Relaxed crystal structures

BeSiB2 (I41/amd), relaxed in r2SCAN:
{"group": "I4_1/amd", "origin": 1, "cell": {"a": 3.364, "c": 13.012}, "sites": [["Be", "4a", 0, 0, 0], ["Si", "4b", 0, 0, 0.5], ["B", "8e", 0, 0, 0.1617]]}

MgSiB2 (P42/mmc), relaxed in r2SCAN:
{"group": "P4_2/mmc", "cell": {"a": 3.403, "c": 8.26}, "sites": [["Mg", "2c", 0, 0.5, 0], ["Si", "2e", 0, 0, 0.25], ["B", "4i", 0, 0.5, 0.4]]}

BeSiB2 (P42/mmc), relaxed in r2SCAN:
{"group": "P4_2/mmc", "cell": {"a": 2.978, "c": 8.627}, "sites": [["Be", "2c", 0, 0.5, 0], ["Si", "2e", 0, 0, 0.25], ["B", "4i", 0, 0.5, 0.4071]]}

Ru2TiSi (Fm-3m), relaxed in r2SCANh:
{"group": "Fm-3m", "cell": {"a": 5.941}, "sites": [["Ti", "4b", 0.5, 0.5, 0.5], ["Si", "4a", 0, 0, 0], ["Ru", "8c", 0.25, 0.25, 0.25]]}

ZnSiAs2 (P-42c), relaxed in r2SCAN:
{"group": "P-42c", "cell": {"a": 5.595, "c": 10.959}, "sites": [["Zn", "2e", 0, 0, 0], ["Zn", "2b", 0.5, 0, 0.25], ["Si", "2f", 0.5, 0.5, 0], ["Si", "2d", 0, 0.5, 0.25], ["As", "8n", 0.2454, 0.2578, 0.1243]]}
